Relaxed structures: amorphous Zr50Bi32Ti18 oxide

A learned potential made each cell by melting and quenching, and DFT then relaxed it at 0 K.

A cell of the glass, with its volume free (Bi12O66Ti6Zr18), relaxed in r2SCAN+rVV10:
102
Lattice="11.1561 0 0 0 11.1561 0 0 0 11.1561" pbc="T T T"
O 0.633 2.571 0.028
O 3.265 3.535 0.032
O 4.393 6.741 0.026
Ti 5.018 3.092 0.147
O 1.421 8.485 0.103
Zr 3.684 8.731 0.525
O 1.401 5.417 0.593
Bi 2.068 0.651 0.738
O 7.124 6.666 0.98
O 5.318 4.711 1.245
O 9.79 1.752 1.286
Zr 3.312 5.534 1.344
O 10.39 7.066 1.281
O 5.454 9.165 1.352
O 7.241 0.425 1.494
O 8.307 8.942 1.6
Bi 7.941 3.003 1.833
O 5.348 2.346 1.98
O 9.641 4.382 1.966
O 2.847 10.092 1.969
O 0.256 10.876 1.99
O 3.037 7.396 2.113
Zr 9.224 10.971 2.081
Bi 0.195 3.184 2.294
Zr 6.607 7.942 2.526
Bi 1.07 8.923 2.653
Bi 5.496 0.266 2.833
O 3.322 4.711 3.171
Zr 9.971 6.1 3.214
O 8.511 1.641 3.383
Zr 5.109 3.844 3.461
O 7.129 4.231 3.454
O 8.158 6.985 3.636
O 5.538 6.431 3.817
O 0.296 4.883 3.897
Bi 1.833 0.906 3.957
O 6.987 9.273 3.978
O 9.485 10.385 4.014
O 10.585 7.809 4.127
O 11.082 1.734 4.183
O 4.556 2.044 4.359
O 1.651 9.967 4.527
O 6.533 0.47 4.758
Bi 3.582 6.911 4.754
Zr 8.91 8.625 4.922
O 4.4 8.982 5.023
O 9.22 5.279 5.089
Zr 7.22 5.613 5.116
Zr 9.035 1.03 5.248
O 5.663 3.994 5.54
Ti 11.075 4.675 5.807
Ti 5.688 1.869 5.868
Zr 6.167 9.739 5.893
O 2.21 0.874 5.997
O 7.212 7.635 5.968
O 9.966 2.8 6.226
O 0.776 6.238 6.214
Zr 2.922 9.973 6.154
O 1.278 3.575 6.318
O 8.204 10.291 6.272
O 7.528 2.021 6.398
O 4.733 0.056 6.491
O 10.585 0.249 6.567
O 4.464 6.177 6.558
O 2.605 8.112 6.851
Zr 0.693 1.834 7.048
O 9.56 8.152 6.986
O 7.176 5.329 7.221
O 5.066 2.497 7.556
Zr 5.237 4.541 7.646
O 10.219 5.079 7.654
O 5.942 9.026 7.771
Bi 8.77 3.396 7.944
Zr 11.061 6.92 7.861
O 2.386 10.549 8.04
Zr 7.126 7.434 8.084
Bi 9.598 10.07 8.054
Zr 3.379 6.917 8.32
O 2.265 2.006 8.638
O 3.448 4.835 8.557
O 0.305 8.963 8.581
Bi 4.071 0.797 8.689
O 10.679 2.315 8.727
O 5.427 6.536 8.895
O 1.483 6.557 9.197
O 8.105 8.724 9.471
Ti 1.745 9.646 9.493
Bi 1.666 3.846 9.622
O 3.343 8.507 9.571
O 7.67 6.243 9.839
O 8.315 1.62 9.857
O 5.855 4.136 9.921
O 10.231 6.9 9.91
O 0.757 11.1 10.283
Zr 10.292 1.292 10.483
Bi 7.173 11.088 10.531
O 5.33 1.465 10.608
O 3.277 10.613 10.62
Ti 6.038 5.85 10.693
Ti 0.549 6.887 11.02
Zr 8.684 7.633 11.129
O 9.329 10.67 11.107

A cell of the glass, with its volume free (Bi12O66Ti6Zr18), relaxed in r2SCAN+rVV10:
102
Lattice="11.2933 0 0 0 11.2933 0 0 0 11.2933" pbc="T T T"
O 6.295 10.408 0.037
Zr 6.067 6.807 0.105
Zr 4.332 9.964 0.136
O 10.331 9.8 0.165
Zr 0.856 8.793 0.407
O 8.536 0.582 0.65
Bi 0.748 5.137 0.577
O 2.263 10.263 0.618
O 4.295 0.699 0.82
Bi 8.661 3.729 0.803
Bi 4.539 3.757 0.838
Zr 6.391 0.919 0.909
O 10.001 5.362 1.083
Zr 2.139 0.941 1.244
O 7.427 5.466 1.216
O 2.085 7.385 1.3
Bi 8.96 7.302 1.536
O 0.148 0.837 1.663
O 4.688 6.068 1.657
O 2.732 2.907 1.892
O 6.807 7.815 1.883
O 4.527 9.114 2.008
Zr 9.965 10.731 1.992
O 6.345 2.772 2.183
O 11.159 8.796 2.305
Zr 3.41 7.43 2.746
O 6.566 0.268 2.832
O 9.07 3.333 2.893
O 8.459 9.631 2.969
Zr 6.304 9.497 3.167
Bi 6.332 5.879 3.329
O 2.393 0.556 3.375
O 9.064 0.899 3.449
Bi 10.954 2.212 3.634
O 8.744 6.35 3.617
Zr 7.38 2.085 3.78
O 11.064 4.677 3.845
O 2.364 8.847 3.785
O 2.425 5.984 3.932
O 10.824 10.692 4.021
Bi 3.434 2.612 4.063
O 5.333 7.757 4.168
O 4.694 4.468 4.3
Zr 0.362 8.8 4.313
Ti 9.275 4.849 4.48
O 4.903 10.533 4.503
O 7.59 3.929 4.765
Zr 2.939 10.567 4.793
Ti 1.139 5.315 4.948
O 1.553 3.216 4.996
Zr 8.915 10.645 4.978
O 5.587 2.117 5.184
O 0.18 6.953 5.236
O 7.156 9.54 5.21
O 7.78 1.053 5.642
O 10.143 2.807 5.651
O 10.002 8.955 5.651
O 6.392 6.04 5.913
O 1.354 9.773 5.905
Zr 5.828 4.136 5.964
O 9.446 5.509 6.177
Zr 6.139 8.003 6.19
O 3.439 0.587 6.32
Bi 5.622 0.266 6.358
Ti 9.882 7.274 6.496
O 0.792 1.078 6.705
Ti 0.498 2.865 6.745
O 1.274 4.798 6.809
O 4.426 8.97 6.791
O 9.544 0.007 6.908
O 8.166 7.807 7.085
Zr 8.745 2.035 7.321
O 4.499 4.211 7.496
Bi 0.102 10.512 7.526
O 7.12 3.422 7.558
O 10.834 7.417 8.04
O 10.45 2.882 8.172
O 5.826 7.419 8.245
O 2.694 6.694 8.29
O 1.674 2.795 8.379
Zr 2.699 4.604 8.405
Bi 2.929 0.741 8.526
O 4.85 1.546 8.456
Zr 3.958 8.281 8.65
Bi 7.646 6.338 8.703
O 7.956 1.302 8.955
Zr 5.702 3.244 9.114
Ti 0.922 7.045 9.182
O 3.965 10.204 9.372
O 10.701 0.613 9.582
O 1.703 8.623 9.663
Ti 0.241 2.222 9.782
O 1.241 5.213 9.751
O 3.814 3.821 10.005
O 6.115 5.222 10.06
Bi 8.791 10.878 10.053
O 7.775 7.496 10.517
O 1.809 1.566 10.618
O 4.58 7.984 10.641
O 6.166 2.542 10.933
O 0.036 7.069 10.871
O 10.937 3.277 11.102

A cell of the glass, with its volume free (Bi12O66Ti6Zr18), relaxed in r2SCAN+rVV10:
102
Lattice="11.3065 0 0 0 11.3065 0 0 0 11.3065" pbc="T T T"
O 0.377 7.795 0.053
Bi 9.344 1.958 0.445
Bi 4.083 5.886 0.489
Bi 5.839 0.693 0.6
Zr 1.816 0.879 0.714
O 1.806 10.173 0.67
O 7.211 2.562 0.949
O 4.986 3.877 0.864
Bi 0.304 5.662 0.909
O 6.979 5.425 0.967
O 3.874 0.979 1.481
O 1.954 2.574 1.911
Bi 7.883 7.148 1.975
O 8.689 0.359 2.079
O 10.03 8.915 2.324
O 0.275 0.858 2.39
Zr 6.239 4.25 2.531
O 11.132 4.041 2.715
O 1.608 6.196 2.657
O 9.701 6.214 2.693
Zr 3.735 2.351 3.045
Zr 10.26 10.726 3.098
O 4.223 4.392 3.192
O 5.743 2.265 3.264
Ti 0.596 2.544 3.352
O 8.045 3.802 3.362
O 6.316 6.1 3.519
Bi 0.081 7.652 3.634
Bi 7.903 1.448 3.881
Zr 9.628 4.621 4.187
O 0.515 9.943 4.238
O 10.147 2.472 4.326
O 2.074 3.384 4.303
Zr 2.868 5.388 4.309
O 3.368 1.106 4.713
O 7.956 7.962 4.704
O 9.124 10.888 4.69
O 6.607 0.034 5.015
O 4.069 6.931 4.99
O 10.482 6.44 5.208
O 0.792 1.535 5.316
O 3.203 9.874 5.313
Zr 6.15 6.952 5.397
O 8.088 5.462 5.517
Zr 1.554 10.993 5.55
O 1.605 6.211 5.681
O 5.793 9.055 5.659
Zr 7.793 9.733 5.842
Zr 4.823 11.006 5.83
O 3.623 4.378 6.042
O 10.454 4.197 6.134
Ti 8.942 6.956 6.154
Ti 10.635 2.366 6.303
Zr 2.757 2.587 6.316
Bi 6.571 3.187 6.413
O 9.705 8.817 6.414
O 8.762 2.062 6.453
Bi 2.78 7.978 6.512
O 4.926 1.684 6.77
O 5.87 5.29 6.812
O 0.537 10.33 7.148
O 7.401 7.686 7.179
O 1.049 3.262 7.283
Zr 0.355 5.613 7.265
O 2.475 0.762 7.397
O 7.958 10.897 7.579
O 9.605 6.315 7.813
O 0.629 7.604 7.794
O 4.802 10.549 7.79
O 4.311 7.391 7.915
Ti 10.763 8.942 7.897
O 10.568 1.284 7.996
Zr 4.23 5.246 8.014
Ti 8.589 1.087 8.233
O 2.226 5.472 8.289
O 7.186 2.646 8.398
O 3.663 3.151 8.359
Bi 9.155 4.238 8.673
Zr 1.029 0.231 8.919
Zr 4.34 1.077 8.865
O 9.304 8.755 9.093
Zr 7.792 7.35 9.226
O 2.541 9.817 9.163
O 11.192 4.899 9.265
O 7.43 5.372 9.316
Zr 4.569 9.085 9.332
Bi 1.715 3.689 9.521
O 0.174 9.81 9.642
O 4.896 5.182 9.938
O 2.644 1.112 10.039
O 6.241 8.229 9.998
O 8.601 0.866 10.072
O 5.495 2.054 10.278
O 4.913 10.847 10.288
O 0.275 1.141 10.705
O 8.78 3.78 10.701
Zr 6.581 3.881 10.697
O 3.372 7.981 10.732
Ti 1.805 8.936 10.672
O 8.767 7.363 11.219
Bi 9.926 9.172 11.172
O 2.185 5.099 11.283

A cell of the glass, with its volume free (Bi10O63Ti7Zr17), relaxed in r2SCAN+rVV10:
97
Lattice="11.1018 0 0 0 11.1018 0 0 0 11.1018" pbc="T T T"
O 3.675 2.759 0.008
Bi 6.054 4.473 0.073
Zr 2.136 1.197 0.285
O 9.147 6.975 0.317
O 6.675 9.406 0.277
O 3.591 10.879 0.316
Zr 9.263 2.626 0.472
O 8.343 4.441 0.464
O 1.935 5.138 0.829
O 0.377 8.086 0.798
Zr 7.905 10.973 1.11
Zr 7.512 7.649 1.342
Zr 10.967 9.993 1.325
Zr 4.795 9.656 1.352
O 4.533 5.466 1.466
Bi 0.039 5.995 1.463
O 7.519 1.882 1.561
O 9.828 0.701 1.765
Zr 3.412 3.765 1.924
O 1.275 0.205 2.017
O 1.825 2.536 1.968
O 10.323 3.333 2.095
O 5.59 7.817 2.105
O 8.756 9.285 2.135
Ti 0.164 1.873 2.539
O 6.241 10.714 2.483
O 4.76 2.498 2.601
Zr 4.028 6.745 2.941
O 1.991 7.118 2.974
O 7.946 6.944 3.187
O 3.896 9.313 3.183
O 11.04 9.555 3.391
Bi 6.587 2.213 3.527
O 6.861 4.361 3.462
O 3.307 4.805 3.649
O 10.523 6.893 4.114
Zr 9.235 8.467 4.05
Bi 1.673 10.537 4.218
O 0.46 1.65 4.298
Zr 5.602 9.836 4.393
O 5.211 6.824 4.638
Ti 1.204 7.028 4.594
Zr 6.977 5.783 4.734
O 7.416 9.118 4.886
O 5.368 0.483 5.125
O 0.563 5.015 5.1
O 1.688 8.654 5.377
Bi 2.489 4.132 5.573
O 2.614 6.337 5.612
O 9.177 2.127 5.689
O 8.57 6.596 5.752
O 9.843 9.059 5.922
Ti 10.835 1.513 6.09
Ti 10.251 5.766 6.113
O 0.505 10.924 6.094
O 4.681 9.193 6.194
O 6.766 4.199 6.302
Zr 4.185 7.181 6.594
O 0.811 2.701 6.907
O 4.045 5.007 6.938
O 0.154 7.01 6.856
Bi 8.141 8.6 7.114
Zr 0.606 9.086 7.143
Bi 4.211 0.015 7.235
Bi 8.213 2.922 7.443
O 9.591 4.616 7.4
O 5.986 6.567 7.379
Ti 5.636 4.709 7.775
O 2.309 10.122 7.817
O 10.208 1.208 8.133
O 4.894 2.732 8.151
O 7.79 10.664 8.166
O 10.147 9.503 8.431
O 3.685 7.705 8.455
O 8.917 7.215 8.833
O 1.932 4.138 8.916
Zr 0.425 2.661 8.969
O 7.132 4.521 9.047
O 1.166 8.196 9.133
O 4.691 10.187 9.072
Ti 9.191 11.033 9.127
O 2.287 1.624 9.28
Ti 3.565 3.12 9.286
Bi 5.635 8.146 9.493
O 4.482 4.871 9.565
O 9.744 3.476 9.673
Zr 2.72 9.528 9.747
Zr 8.895 5.408 9.817
Bi 2.241 6.028 9.95
Zr 10.385 8.097 10.008
O 11.028 5.945 10.218
O 8.387 1.023 10.47
O 1.141 10.45 10.717
O 9.488 9.881 10.839
O 6.649 6.502 10.885
O 0.215 1.97 10.952
O 3.985 8.309 10.98

A cell of the glass, with its volume free (Bi12O66Ti6Zr18), relaxed in r2SCAN+rVV10:
102
Lattice="11.1364 0 0 0 11.1364 0 0 0 11.1364" pbc="T T T"
Zr 10.079 2.397 0.046
Bi 2.046 3.718 0.204
Bi 10.47 6.291 0.384
O 7.628 6.788 0.417
O 10.678 9.944 0.451
O 9.37 4.348 0.757
O 1.414 7.832 0.789
Bi 4.267 9.324 0.904
O 6.825 0.735 1.041
Bi 5.07 2.138 1.017
O 6.564 4.39 1.311
O 0.471 3.106 1.386
Ti 0.706 9.484 1.794
O 9.478 1.924 1.934
Zr 4.751 5.568 1.879
O 4.534 0.05 2.233
O 3.862 7.329 2.237
O 6.326 9.119 2.185
O 2.916 2.175 2.288
O 0.199 5.743 2.348
O 2.737 5.028 2.36
Bi 7.763 7.562 2.51
O 2.496 9.56 2.454
O 0.595 0.119 2.666
Zr 1.856 6.944 2.685
Zr 10.496 3.897 2.908
O 0.078 8.368 2.975
O 4.888 3.979 3.138
Zr 6.583 10.998 3.074
Zr 2.609 0.38 3.199
O 6.267 6.21 3.155
Zr 7.075 4.041 3.287
O 8.835 4.98 3.414
Zr 9.934 0.665 3.511
O 8.484 10.443 3.544
O 6.913 1.928 3.619
Zr 3.022 3.485 3.959
O 0.913 3.906 4.304
O 9.936 2.51 4.385
Bi 4.339 8.697 4.557
O 2.273 7.35 4.663
O 2.012 1.683 4.779
O 5.934 10.333 4.84
O 4.391 2.054 4.942
O 7.801 7.526 5.043
O 3.128 10.454 4.968
Bi 10.132 6.875 5.119
O 6.719 4.132 5.257
O 10.787 0.323 5.369
Zr 6.386 2.093 5.723
O 3.418 4.617 5.689
Zr 0.295 2.39 5.826
O 10.093 8.828 6.025
Bi 8.03 9.645 6.127
O 7.949 0.949 6.241
Zr 3.318 0.877 6.34
Bi 6.959 6.034 6.43
O 9.045 5.68 6.641
O 0.54 6.344 6.611
Ti 2.185 7.206 6.553
O 4.187 7.98 6.572
Zr 0.106 10.278 6.996
O 5.235 0.993 7.079
O 1.222 3.75 7.128
O 1.31 0.89 7.215
O 9.969 2.752 7.245
O 1.54 8.754 7.19
Ti 2.959 4.275 7.35
O 6.914 2.943 7.603
O 7.329 8.192 7.813
O 3.244 2.358 7.949
O 9.45 10.724 7.943
O 2.81 6.064 8.046
Zr 8.519 1.627 8.148
Bi 10.52 4.797 8.108
O 3.298 10.678 8.075
Bi 5.051 9.448 8.201
O 4.594 4.375 8.436
Zr 5.247 2.36 8.735
O 6.796 0.813 9.103
O 0.593 10.413 9.114
Zr 2.193 0.75 9.348
Ti 4.527 6.038 9.338
O 6.373 6.109 9.362
O 10.057 8.276 9.394
O 4.057 7.956 9.476
O 9.007 5.834 9.571
Zr 8.05 7.617 9.611
O 8.878 3.195 9.675
Bi 1.766 8.491 9.73
Ti 9.977 10.068 9.921
O 9.167 0.723 10.249
O 0.83 2.092 10.181
O 3.917 1.576 10.337
O 6.177 3.139 10.362
O 0.73 5.147 10.391
O 5.619 10.047 10.375
O 8.184 9.478 10.514
Ti 7.162 11.018 10.604
Zr 7.582 4.626 10.659
O 2.537 10.268 10.745
O 4.159 5.524 11.003
